Relaxed crystal structures

CoNi3Ge4 (Pm), relaxed in r2SCAN:
{"group": "Pm", "cell": {"a": 5.281, "b": 3.409, "c": 5.845, "beta": 89.92}, "sites": [["Co", "1a", 0.005, 0, 0.19], ["Ni", "1a", 0.5068, 0, 0.3028], ["Ni", "1b", 0.4968, 0.5, 0.6902], ["Ni", "1b", 0.9963, 0.5, 0.8038], ["Ge", "1a", 0.1879, 0, 0.576], ["Ge", "1a", 0.6936, 0, 0.9151], ["Ge", "1b", 0.3036, 0.5, 0.0837], ["Ge", "1b", 0.8146, 0.5, 0.4104]]}

CoNi3Ge4 (Pmn21), relaxed in r2SCAN:
{"group": "Pmn2_1", "cell": {"a": 6.757, "b": 5.863, "c": 5.309}, "sites": [["Co", "2a", 0, 0.9451, 0.005], ["Ni", "2a", 0, 0.059, 0.5042], ["Ni", "4b", 0.2437, 0.4433, 0.4963], ["Ge", "2a", 0, 0.3292, 0.1813], ["Ge", "2a", 0, 0.6709, 0.6988], ["Ge", "4b", 0.2493, 0.8355, 0.3083]]}

CoNi3GaGe3 (Pmn21), relaxed in r2SCAN:
{"group": "Pmn2_1", "cell": {"a": 6.625, "b": 5.949, "c": 5.339}, "sites": [["Co", "2a", 0, 0.9564, 0.005], ["Ni", "2a", 0, 0.0616, 0.4986], ["Ni", "4b", 0.2425, 0.4422, 0.4909], ["Ge", "2a", 0, 0.3322, 0.1785], ["Ga", "2a", 0, 0.679, 0.6955], ["Ge", "4b", 0.2483, 0.829, 0.3044]]}

CoNi3Ge2Si2 (Pmn21), relaxed in r2SCAN:
{"group": "Pmn2_1", "cell": {"a": 6.632, "b": 5.769, "c": 5.212}, "sites": [["Co", "2a", 0, 0.9463, 0.005], ["Ni", "2a", 0, 0.0578, 0.5044], ["Ni", "4b", 0.2438, 0.438, 0.4955], ["Ge", "2a", 0, 0.3277, 0.1723], ["Ge", "2a", 0, 0.6736, 0.689], ["Si", "4b", 0.2494, 0.836, 0.3085]]}

ScCoGe (Pnma), relaxed in HSE06:
{"group": "Pnma", "cell": {"a": 6.649, "b": 4.15, "c": 7.12}, "sites": [["Sc", "4c", -0.0149, 0.25, 0.7089], ["Co", "4c", 0.1563, 0.25, 0.0634], ["Ge", "4c", 0.2761, 0.25, 0.3993]]}
